Relaxed structures from a DFT study of V on Cu's site at the 1/2⟨110⟩ edge dislocation in Cu (Fm-3m)

They can include metastable forms and reference structures, such as a clean host or a free molecule. Learned potentials proposed many of the starting structures, and made any amorphous part.

The defect in the dipole's cell (Cu743V, net moment 1.2 μB), relaxed in PBEsol with the first 502 atoms held:
744
Lattice="39.2928 0 0 0.0652 24.6673 2.1821 0 0 8.7284" pbc="T T T"
Cu 12.999 1.242 0.629
Cu 15.63 1.194 0.639
Cu 18.799 7.198 0.646
Cu 26.096 0.787 0.714
Cu 28.706 0.751 0.716
Cu 31.32 0.75 0.717
Cu 33.928 0.782 0.716
Cu 23.487 0.863 0.704
Cu 36.534 0.855 0.705
Cu 20.872 0.974 0.684
Cu 39.145 0.963 0.687
Cu 18.251 1.096 0.66
Cu 4.413 7.314 0.707
Cu 16.393 7.328 0.745
Cu 6.801 7.376 0.841
Cu 14.007 7.36 0.882
Cu 9.194 7.347 0.952
Cu 11.606 7.337 0.968
Cu 11.69 3.262 1.247
Cu 1.09 3.043 1.344
Cu 19.637 3.057 1.338
Cu 3.714 3.163 1.313
Cu 6.355 3.248 1.277
Cu 14.358 3.248 1.267
Cu 17.007 3.177 1.303
Cu 9.016 3.266 1.251
Cu 25.071 9.005 1.345
Cu 27.552 8.967 1.328
Cu 30.038 8.955 1.322
Cu 32.524 8.962 1.328
Cu 35.009 8.998 1.342
Cu 27.433 2.8 1.384
Cu 30.016 2.782 1.385
Cu 32.599 2.797 1.386
Cu 35.184 2.846 1.381
Cu 22.25 2.94 1.364
Cu 24.846 2.852 1.379
Cu 37.776 2.931 1.367
Cu 22.6 9.085 1.366
Cu 37.483 9.075 1.36
Cu 0.648 9.191 1.385
Cu 20.147 9.207 1.397
Cu 17.708 9.346 1.448
Cu 25.18 15.216 1.362
Cu 34.923 15.206 1.37
Cu 22.742 15.31 1.433
Cu 15.269 9.433 1.52
Cu 20.303 15.45 1.482
Cu 17.848 15.568 1.511
Cu 12.832 9.444 1.587
Cu 10.356 5.27 1.825
Cu 13.034 5.269 1.841
Cu 4.961 5.233 1.935
Cu 15.742 5.24 1.909
Cu 7.671 5.276 1.856
Cu 28.846 17.306 1.912
Cu 31.258 17.299 1.918
Cu 21.044 5.02 2.031
Cu 38.989 5.01 2.039
Cu 2.3 5.124 2.001
Cu 18.425 5.138 1.986
Cu 26.448 17.282 2.005
Cu 33.654 17.268 2.021
Cu 28.745 4.833 2.072
Cu 31.298 4.831 2.073
Cu 23.625 4.925 2.056
Cu 26.189 4.862 2.068
Cu 33.853 4.858 2.071
Cu 36.414 4.918 2.061
Cu 28.811 11.034 2.053
Cu 31.277 11.031 2.054
Cu 33.744 11.046 2.075
Cu 23.883 11.112 2.106
Cu 26.346 11.054 2.075
Cu 36.209 11.102 2.103
Cu 21.429 11.22 2.137
Cu 24.061 17.325 2.143
Cu 18.982 11.357 2.171
Cu 16.533 11.468 2.212
Cu 21.652 17.459 2.234
Cu 27.432 23.404 2.246
Cu 30.076 23.39 2.249
Cu 32.718 23.4 2.246
Cu 24.803 23.457 2.235
Cu 35.344 23.451 2.234
Cu 22.181 23.559 2.213
Cu 19.561 23.681 2.189
Cu 16.947 23.789 2.17
Cu 19.193 17.585 2.266
Cu 14.316 1.224 2.814
Cu 16.941 1.15 2.831
Cu 24.998 6.94 2.784
Cu 27.512 6.899 2.781
Cu 30.03 6.886 2.78
Cu 32.547 6.896 2.782
Cu 35.064 6.934 2.784
Cu 22.495 7.017 2.787
Cu 37.572 7.008 2.784
Cu 0.765 7.115 2.794
Cu 20.02 7.13 2.805
Cu 3.209 7.248 2.841
Cu 25.143 13.148 2.826
Cu 27.597 13.119 2.782
Cu 30.048 13.114 2.764
Cu 32.5 13.112 2.784
Cu 34.956 13.138 2.828
Cu 30.013 0.746 2.898
Cu 24.791 0.82 2.893
Cu 27.4 0.765 2.898
Cu 32.625 0.761 2.899
Cu 35.231 0.814 2.894
Cu 22.18 0.915 2.877
Cu 37.838 0.906 2.879
Cu 19.562 1.036 2.854
Cu 17.591 7.269 2.869
Cu 22.69 13.235 2.871
Cu 20.244 13.369 2.907
Cu 17.794 13.494 2.938
Cu 5.608 7.36 2.953
Cu 15.2 7.36 2.996
Cu 20.692 19.578 3.042
Cu 18.099 19.684 3.009
Cu 12.81 7.347 3.118
Cu 7.995 7.365 3.088
Cu 23.334 19.458 3.099
Cu 10.399 7.336 3.155
Cu 26.039 19.384 3.182
Cu 28.735 19.375 3.229
Cu 31.409 19.37 3.226
Cu 34.108 19.375 3.173
Cu 7.683 3.263 3.444
Cu 10.353 3.264 3.428
Cu 13.026 3.259 3.437
Cu 20.946 2.996 3.534
Cu 39.077 2.984 3.539
Cu 2.4 3.104 3.512
Cu 18.324 3.12 3.504
Cu 5.032 3.214 3.477
Cu 15.685 3.222 3.467
Cu 23.833 9.04 3.537
Cu 26.311 8.982 3.518
Cu 28.795 8.958 3.506
Cu 31.281 8.956 3.506
Cu 33.767 8.975 3.517
Cu 36.248 9.031 3.533
Cu 26.4 15.2 3.506
Cu 28.835 15.202 3.456
Cu 31.267 15.197 3.458
Cu 33.703 15.189 3.514
Cu 26.14 2.821 3.565
Cu 28.725 2.787 3.567
Cu 31.308 2.786 3.568
Cu 33.891 2.817 3.567
Cu 23.549 2.892 3.555
Cu 36.479 2.884 3.558
Cu 21.371 9.142 3.562
Cu 38.715 9.129 3.553
Cu 18.926 9.278 3.602
Cu 36.143 15.245 3.589
Cu 23.96 15.253 3.582
Cu 21.523 15.38 3.643
Cu 14.05 9.445 3.74
Cu 16.489 9.4 3.664
Cu 19.077 15.513 3.68
Cu 16.613 15.611 3.704
Cu 22.108 21.536 3.732
Cu 19.487 21.659 3.703
Cu 16.885 21.76 3.683
Cu 24.745 21.429 3.769
Cu 27.402 21.386 3.801
Cu 30.075 21.38 3.811
Cu 32.746 21.379 3.798
Cu 35.399 21.422 3.766
Cu 9.018 5.274 4.016
Cu 11.693 5.269 4.009
Cu 17.093 5.196 4.133
Cu 6.315 5.265 4.074
Cu 14.385 5.262 4.051
Cu 27.644 17.294 4.13
Cu 30.053 17.308 4.084
Cu 32.459 17.282 4.141
Cu 24.909 4.889 4.246
Cu 35.132 4.884 4.25
Cu 22.338 4.968 4.228
Cu 37.699 4.961 4.234
Cu 0.993 5.065 4.204
Cu 19.741 5.077 4.194
Cu 3.622 5.183 4.154
Cu 27.579 11.041 4.244
Cu 30.044 11.031 4.232
Cu 32.511 11.035 4.245
Cu 27.468 4.844 4.253
Cu 30.021 4.828 4.255
Cu 32.575 4.841 4.255
Cu 25.114 11.077 4.273
Cu 34.978 11.068 4.271
Cu 37.438 11.149 4.3
Cu 22.654 11.16 4.304
Cu 20.205 11.288 4.336
Cu 25.255 17.287 4.257
Cu 34.846 17.277 4.274
Cu 15.642 23.831 4.346
Cu 17.758 11.419 4.373
Cu 15.305 11.501 4.418
Cu 22.862 17.388 4.38
Cu 20.428 17.526 4.438
Cu 26.115 23.425 4.424
Cu 28.753 23.394 4.43
Cu 31.399 23.391 4.43
Cu 34.033 23.419 4.424
Cu 23.492 23.503 4.407
Cu 36.653 23.495 4.406
Cu 20.87 23.62 4.383
Cu 18.253 23.739 4.361
Cu 17.949 17.636 4.453
Cu 20.872 0.974 5.048
Cu 18.251 1.096 5.024
Cu 12.999 1.242 4.993
Cu 15.63 1.194 5.003
Cu 26.254 6.915 4.964
Cu 28.771 6.889 4.962
Cu 31.288 6.888 4.963
Cu 33.806 6.911 4.966
Cu 23.744 6.974 4.967
Cu 36.32 6.966 4.966
Cu 21.253 7.069 4.975
Cu 38.819 7.058 4.969
Cu 1.993 7.179 4.992
Cu 18.799 7.198 5.011
Cu 26.37 13.128 4.984
Cu 28.823 13.116 4.951
Cu 31.274 13.112 4.952
Cu 33.728 13.119 4.987
Cu 23.916 13.183 5.031
Cu 36.183 13.174 5.033
Cu 26.096 0.787 5.079
Cu 28.706 0.751 5.08
Cu 31.32 0.75 5.081
Cu 33.928 0.782 5.08
Cu 23.487 0.863 5.068
Cu 36.534 0.855 5.07
Cu 39.145 0.963 5.051
Cu 4.413 7.314 5.071
Cu 16.393 7.328 5.109
Cu 21.467 13.3 5.072
Cu 19.02 13.436 5.105
Cu 16.565 13.54 5.136
Cu 6.801 7.376 5.206
Cu 14.007 7.36 5.246
Cu 22.005 19.517 5.248
Cu 19.391 19.634 5.205
Cu 16.812 19.727 5.182
Cu 9.194 7.347 5.316
Cu 11.606 7.337 5.332
Cu 24.681 19.411 5.322
Cu 35.464 19.403 5.313
Cu 27.392 19.376 5.395
Cu 30.071 19.374 5.415
Cu 32.754 19.367 5.389
Cu 6.355 3.248 5.641
Cu 14.358 3.248 5.632
Cu 9.016 3.266 5.615
Cu 11.69 3.262 5.612
Cu 30.051 15.202 5.632
Cu 27.433 2.8 5.749
Cu 35.184 2.846 5.746
Cu 22.25 2.94 5.728
Cu 24.846 2.852 5.743
Cu 37.776 2.931 5.731
Cu 1.09 3.043 5.708
Cu 19.637 3.057 5.702
Cu 3.714 3.163 5.677
Cu 17.007 3.177 5.668
Cu 25.071 9.005 5.709
Cu 27.552 8.967 5.693
Cu 30.038 8.955 5.686
Cu 32.524 8.962 5.692
Cu 35.009 8.998 5.707
Cu 22.6 9.085 5.73
Cu 37.483 9.075 5.724
Cu 25.18 15.216 5.727
Cu 27.619 15.199 5.657
Cu 32.484 15.189 5.662
Cu 34.923 15.206 5.734
Cu 30.016 2.782 5.75
Cu 32.599 2.797 5.75
Cu 0.648 9.191 5.75
Cu 20.147 9.207 5.761
Cu 17.708 9.346 5.812
Cu 22.742 15.31 5.798
Cu 20.303 15.45 5.846
Cu 15.269 9.433 5.884
Cu 17.848 15.568 5.875
Cu 23.424 21.477 5.933
Cu 20.795 21.598 5.898
Cu 18.184 21.713 5.874
Cu 12.832 9.444 5.951
Cu 26.071 21.399 5.969
Cu 28.737 21.382 5.991
Cu 31.411 21.378 5.99
Cu 34.075 21.391 5.966
Cu 7.671 5.276 6.22
Cu 10.356 5.27 6.189
Cu 13.034 5.268 6.205
Cu 18.425 5.138 6.35
Cu 4.961 5.233 6.299
Cu 15.742 5.24 6.273
Cu 28.846 17.306 6.276
Cu 31.258 17.299 6.282
Cu 28.745 4.833 6.436
Cu 31.298 4.831 6.437
Cu 23.625 4.925 6.421
Cu 26.189 4.862 6.432
Cu 33.853 4.858 6.435
Cu 36.414 4.918 6.425
Cu 21.044 5.02 6.395
Cu 38.989 5.01 6.403
Cu 2.3 5.124 6.365
Cu 28.811 11.034 6.417
Cu 31.277 11.031 6.418
Cu 33.744 11.046 6.439
Cu 26.346 11.054 6.439
Cu 26.448 17.282 6.369
Cu 33.654 17.268 6.385
Cu 23.883 11.112 6.471
Cu 36.209 11.102 6.468
Cu 21.429 11.22 6.501
Cu 18.982 11.357 6.535
Cu 24.061 17.325 6.507
Cu 16.947 23.789 6.534
Cu 16.533 11.468 6.577
Cu 21.652 17.459 6.599
Cu 19.193 17.585 6.631
Cu 27.432 23.404 6.61
Cu 30.076 23.39 6.613
Cu 32.718 23.4 6.61
Cu 24.803 23.457 6.599
Cu 35.344 23.451 6.598
Cu 22.181 23.559 6.577
Cu 19.561 23.681 6.553
Cu 24.998 6.94 7.148
Cu 27.512 6.899 7.145
Cu 30.03 6.886 7.144
Cu 32.547 6.896 7.146
Cu 35.064 6.934 7.148
Cu 37.572 7.008 7.148
Cu 27.597 13.119 7.146
Cu 30.049 13.114 7.128
Cu 32.5 13.112 7.148
Cu 22.18 0.915 7.241
Cu 37.838 0.906 7.243
Cu 19.562 1.036 7.218
Cu 14.316 1.224 7.178
Cu 16.941 1.15 7.195
Cu 22.495 7.017 7.151
Cu 0.765 7.115 7.157
Cu 20.02 7.13 7.168
Cu 3.209 7.248 7.204
Cu 17.591 7.269 7.233
Cu 25.143 13.148 7.19
Cu 34.956 13.138 7.192
Cu 22.69 13.235 7.235
Cu 30.013 0.746 7.262
Cu 24.791 0.82 7.256
Cu 27.4 0.765 7.262
Cu 32.625 0.761 7.263
Cu 35.231 0.814 7.258
Cu 5.608 7.36 7.316
Cu 20.244 13.369 7.271
Cu 17.794 13.494 7.303
Cu 15.2 7.36 7.36
Cu 20.692 19.578 7.406
Cu 18.099 19.684 7.374
Cu 10.399 7.336 7.519
Cu 12.809 7.347 7.482
Cu 7.995 7.365 7.452
Cu 26.039 19.384 7.546
Cu 34.108 19.375 7.537
Cu 23.334 19.458 7.463
Cu 28.735 19.375 7.593
Cu 31.409 19.37 7.59
Cu 5.032 3.214 7.841
Cu 15.685 3.222 7.83
Cu 7.683 3.263 7.808
Cu 10.353 3.264 7.792
Cu 13.026 3.259 7.801
Cu 28.835 15.202 7.82
Cu 31.267 15.197 7.823
Cu 26.14 2.821 7.929
Cu 28.725 2.787 7.931
Cu 31.308 2.786 7.932
Cu 33.891 2.817 7.931
Cu 23.549 2.892 7.919
Cu 36.479 2.884 7.921
Cu 20.946 2.996 7.898
Cu 39.077 2.984 7.902
Cu 2.4 3.104 7.875
Cu 18.324 3.12 7.868
Cu 23.833 9.04 7.901
Cu 26.311 8.982 7.882
Cu 28.795 8.958 7.869
Cu 31.281 8.956 7.869
Cu 33.767 8.975 7.881
Cu 36.248 9.031 7.896
Cu 21.371 9.142 7.926
Cu 38.715 9.129 7.917
Cu 26.4 15.2 7.871
Cu 33.703 15.189 7.878
Cu 23.96 15.253 7.947
Cu 18.926 9.278 7.965
Cu 16.489 9.4 8.028
Cu 36.143 15.245 7.954
Cu 21.523 15.379 8.007
Cu 19.077 15.513 8.045
Cu 16.885 21.76 8.048
Cu 14.05 9.445 8.104
Cu 16.613 15.611 8.069
Cu 24.745 21.429 8.134
Cu 35.399 21.422 8.13
Cu 22.108 21.536 8.097
Cu 19.487 21.659 8.067
Cu 27.402 21.386 8.165
Cu 30.075 21.38 8.176
Cu 32.746 21.379 8.162
Cu 6.315 5.265 8.438
Cu 9.018 5.274 8.38
Cu 11.693 5.269 8.373
Cu 14.385 5.262 8.414
Cu 30.053 17.308 8.448
Cu 3.622 5.183 8.518
Cu 17.093 5.196 8.497
Cu 27.644 17.294 8.494
Cu 32.459 17.282 8.506
Cu 27.468 4.844 8.616
Cu 30.021 4.828 8.618
Cu 32.575 4.841 8.619
Cu 24.909 4.889 8.609
Cu 35.132 4.884 8.613
Cu 22.338 4.968 8.592
Cu 37.699 4.961 8.597
Cu 0.993 5.065 8.568
Cu 19.741 5.077 8.558
Cu 27.579 11.041 8.608
Cu 30.044 11.031 8.596
Cu 32.511 11.035 8.608
Cu 25.114 11.077 8.637
Cu 34.978 11.068 8.635
Cu 25.255 17.287 8.622
Cu 34.846 17.277 8.638
Cu 37.438 11.149 8.663
Cu 22.654 11.16 8.668
Cu 20.205 11.288 8.699
Cu 17.758 11.419 8.737
Cu 22.862 17.388 8.744
Cu 20.87 23.62 8.748
Cu 18.253 23.739 8.725
Cu 15.642 23.831 8.711
Cu 15.305 11.501 8.782
Cu 20.428 17.526 8.803
Cu 17.949 17.636 8.818
Cu 26.115 23.425 8.789
Cu 28.753 23.394 8.795
Cu 31.399 23.391 8.795
Cu 34.033 23.419 8.789
Cu 23.492 23.503 8.771
Cu 36.653 23.495 8.771
Cu 26.254 6.915 9.328
Cu 28.771 6.889 9.326
Cu 31.288 6.888 9.327
Cu 33.806 6.911 9.329
Cu 23.744 6.974 9.331
Cu 36.32 6.966 9.33
Cu 21.253 7.069 9.338
Cu 38.819 7.058 9.332
Cu 26.37 13.128 9.349
Cu 28.823 13.116 9.315
Cu 31.274 13.112 9.317
Cu 1.993 7.179 9.356
Cu 33.728 13.119 9.352
Cu 23.916 13.183 9.396
Cu 36.183 13.174 9.398
Cu 21.467 13.3 9.436
Cu 19.02 13.436 9.47
Cu 16.565 13.54 9.501
Cu 16.812 19.727 9.546
Cu 22.005 19.517 9.613
Cu 19.391 19.634 9.57
Cu 24.681 19.411 9.687
Cu 35.464 19.403 9.677
Cu 27.392 19.376 9.76
Cu 30.071 19.374 9.78
Cu 32.754 19.367 9.753
Cu 27.619 15.199 10.022
Cu 30.051 15.202 9.997
Cu 32.484 15.189 10.027
Cu 18.184 21.713 10.239
Cu 26.071 21.399 10.334
Cu 34.075 21.391 10.331
Cu 23.424 21.477 10.297
Cu 20.795 21.598 10.263
Cu 28.737 21.382 10.356
Cu 31.411 21.378 10.355
Cu 5.089 1.185 0.643
Cu 7.713 1.241 0.63
Cu 10.354 1.255 0.626
Cu 2.469 1.084 0.664
Cu 3.089 9.328 1.431
Cu 37.36 15.303 1.44
Cu 5.527 9.431 1.498
Cu 0.506 15.439 1.486
Cu 2.963 15.56 1.514
Cu 5.437 15.64 1.537
Cu 15.377 15.643 1.532
Cu 12.895 15.679 1.547
Cu 10.4 9.441 1.607
Cu 7.966 9.454 1.572
Cu 7.922 15.679 1.552
Cu 10.409 15.69 1.553
Cu 38.664 11.207 2.131
Cu 1.818 11.343 2.163
Cu 4.266 11.46 2.204
Cu 36.04 17.319 2.158
Cu 38.453 17.452 2.244
Cu 37.962 23.551 2.214
Cu 1.287 23.669 2.192
Cu 3.9 23.781 2.171
Cu 6.506 23.863 2.154
Cu 9.114 23.894 2.157
Cu 11.727 23.894 2.16
Cu 14.339 23.863 2.161
Cu 6.721 11.514 2.254
Cu 9.175 11.531 2.286
Cu 11.625 11.529 2.29
Cu 14.078 11.517 2.259
Cu 1.623 17.576 2.271
Cu 4.106 17.669 2.275
Cu 6.636 17.729 2.275
Cu 14.191 17.732 2.275
Cu 16.7 17.678 2.273
Cu 9.172 17.755 2.277
Cu 11.675 17.756 2.278
Cu 3.78 1.138 2.835
Cu 6.399 1.221 2.815
Cu 9.031 1.251 2.809
Cu 11.678 1.251 2.809
Cu 1.16 1.023 2.858
Cu 37.407 13.226 2.871
Cu 0.56 13.357 2.905
Cu 3.009 13.483 2.938
Cu 5.47 13.57 2.969
Cu 7.937 13.607 2.996
Cu 10.404 13.612 3.008
Cu 12.87 13.603 2.996
Cu 15.335 13.572 2.97
Cu 0.145 19.569 3.04
Cu 2.736 19.674 3.009
Cu 5.305 19.754 2.985
Cu 7.865 19.8 2.98
Cu 10.419 19.815 2.986
Cu 12.974 19.804 2.988
Cu 15.531 19.761 2.993
Cu 36.805 19.451 3.092
Cu 1.869 9.257 3.586
Cu 4.308 9.387 3.644
Cu 38.578 15.371 3.648
Cu 6.747 9.448 3.721
Cu 1.73 15.502 3.683
Cu 4.194 15.602 3.704
Cu 6.678 15.663 3.727
Cu 9.169 15.684 3.732
Cu 11.655 15.685 3.733
Cu 14.137 15.665 3.722
Cu 38.032 21.528 3.731
Cu 1.357 21.648 3.704
Cu 3.957 21.751 3.682
Cu 6.545 21.832 3.66
Cu 14.297 21.828 3.675
Cu 9.128 21.857 3.67
Cu 11.711 21.857 3.673
Cu 9.183 9.447 3.779
Cu 11.617 9.438 3.785
Cu 0.595 11.274 4.329
Cu 5.204 23.823 4.344
Cu 7.809 23.88 4.339
Cu 10.42 23.898 4.341
Cu 13.033 23.882 4.342
Cu 3.038 11.399 4.364
Cu 5.492 11.497 4.408
Cu 37.241 17.383 4.393
Cu 0.386 17.517 4.442
Cu 5.37 17.702 4.443
Cu 7.904 17.744 4.443
Cu 39.272 23.609 4.384
Cu 2.595 23.728 4.363
Cu 7.948 11.528 4.452
Cu 10.404 11.522 4.474
Cu 12.851 11.526 4.46
Cu 2.863 17.625 4.462
Cu 12.934 17.747 4.456
Cu 15.446 17.709 4.457
Cu 10.423 17.756 4.466
Cu 2.47 1.083 5.028
Cu 5.089 1.186 5.007
Cu 7.713 1.242 4.994
Cu 10.353 1.254 4.99
Cu 38.631 13.29 5.072
Cu 1.783 13.423 5.105
Cu 4.233 13.52 5.131
Cu 6.703 13.585 5.165
Cu 9.176 13.598 5.183
Cu 11.637 13.609 5.187
Cu 14.102 13.593 5.167
Cu 38.131 19.509 5.244
Cu 1.447 19.623 5.204
Cu 4.024 19.718 5.18
Cu 6.586 19.793 5.159
Cu 9.141 19.811 5.167
Cu 11.694 19.812 5.169
Cu 14.251 19.786 5.172
Cu 3.089 9.327 5.796
Cu 37.361 15.303 5.804
Cu 5.526 9.431 5.863
Cu 7.966 9.454 5.936
Cu 0.506 15.44 5.852
Cu 2.96 15.557 5.877
Cu 5.429 15.624 5.891
Cu 15.376 15.643 5.896
Cu 7.929 15.665 5.907
Cu 10.412 15.687 5.916
Cu 12.895 15.679 5.912
Cu 36.717 21.47 5.931
Cu 39.342 21.589 5.897
Cu 2.659 21.703 5.874
Cu 5.252 21.795 5.856
Cu 7.837 21.848 5.851
Cu 13.004 21.848 5.854
Cu 15.59 21.799 5.861
Cu 10.42 21.862 5.854
Cu 10.4 9.441 5.972
Cu 38.664 11.208 6.496
Cu 1.818 11.341 6.528
Cu 36.036 17.319 6.522
Cu 3.9 23.78 6.535
Cu 6.506 23.86 6.522
Cu 9.114 23.894 6.522
Cu 11.727 23.895 6.523
Cu 14.339 23.863 6.525
Cu 4.266 11.459 6.568
Cu 6.72 11.517 6.615
Cu 14.078 11.518 6.624
Cu 38.446 17.452 6.608
Cu 1.605 17.576 6.636
Cu 4.104 17.67 6.639
V 6.637 17.728 6.64
Cu 14.197 17.732 6.64
Cu 16.704 17.677 6.637
Cu 9.173 17.756 6.641
Cu 11.693 17.756 6.642
Cu 37.962 23.55 6.577
Cu 1.287 23.67 6.555
Cu 9.174 11.531 6.651
Cu 11.626 11.527 6.655
Cu 1.157 1.026 7.224
Cu 3.78 1.139 7.199
Cu 6.399 1.224 7.178
Cu 9.03 1.252 7.173
Cu 11.68 1.254 7.175
Cu 37.408 13.226 7.235
Cu 0.561 13.357 7.272
Cu 3.011 13.484 7.301
Cu 5.47 13.565 7.333
Cu 15.334 13.572 7.333
Cu 7.936 13.602 7.361
Cu 10.403 13.613 7.371
Cu 12.869 13.604 7.362
Cu 0.145 19.568 7.403
Cu 2.732 19.677 7.374
Cu 5.295 19.768 7.36
Cu 7.875 19.816 7.355
Cu 10.424 19.819 7.351
Cu 12.974 19.804 7.351
Cu 15.53 19.761 7.357
Cu 36.806 19.45 7.456
Cu 1.87 9.258 7.951
Cu 4.308 9.389 8.009
Cu 38.578 15.372 8.013
Cu 1.734 15.505 8.048
Cu 6.545 21.828 8.034
Cu 14.296 21.828 8.039
Cu 9.139 21.872 8.039
Cu 11.714 21.86 8.037
Cu 9.183 9.448 8.143
Cu 6.747 9.45 8.085
Cu 4.2 15.607 8.07
Cu 6.678 15.65 8.097
Cu 9.164 15.688 8.098
Cu 11.651 15.687 8.098
Cu 14.136 15.665 8.087
Cu 38.032 21.528 8.095
Cu 1.354 21.65 8.068
Cu 3.946 21.764 8.051
Cu 11.616 9.44 8.15
Cu 0.596 11.274 8.694
Cu 3.041 11.405 8.729
Cu 39.271 23.609 8.749
Cu 2.588 23.735 8.729
Cu 5.203 23.824 8.71
Cu 7.809 23.88 8.704
Cu 10.426 23.906 8.707
Cu 13.034 23.883 8.707
Cu 5.492 11.498 8.773
Cu 7.948 11.53 8.818
Cu 10.4 11.529 8.839
Cu 12.85 11.526 8.825
Cu 37.242 17.383 8.756
Cu 0.386 17.517 8.812
Cu 2.862 17.629 8.815
Cu 5.37 17.706 8.836
Cu 7.904 17.748 8.837
Cu 12.934 17.748 8.826
Cu 15.446 17.71 8.82
Cu 10.423 17.76 8.819
Cu 38.631 13.289 9.435
Cu 1.786 13.426 9.468
Cu 4.24 13.533 9.499
Cu 6.703 13.582 9.538
Cu 9.169 13.612 9.55
Cu 14.102 13.593 9.53
Cu 4.017 19.721 9.546
Cu 6.586 19.782 9.528
Cu 9.147 19.815 9.533
Cu 11.699 19.815 9.534
Cu 14.252 19.787 9.536
Cu 11.635 13.612 9.551
Cu 38.128 19.509 9.609
Cu 1.441 19.625 9.57
Cu 2.656 21.704 10.239
Cu 5.251 21.791 10.22
Cu 7.837 21.844 10.214
Cu 13.005 21.848 10.221
Cu 15.59 21.8 10.224
Cu 10.422 21.863 10.218
Cu 36.717 21.47 10.294
Cu 39.341 21.59 10.264
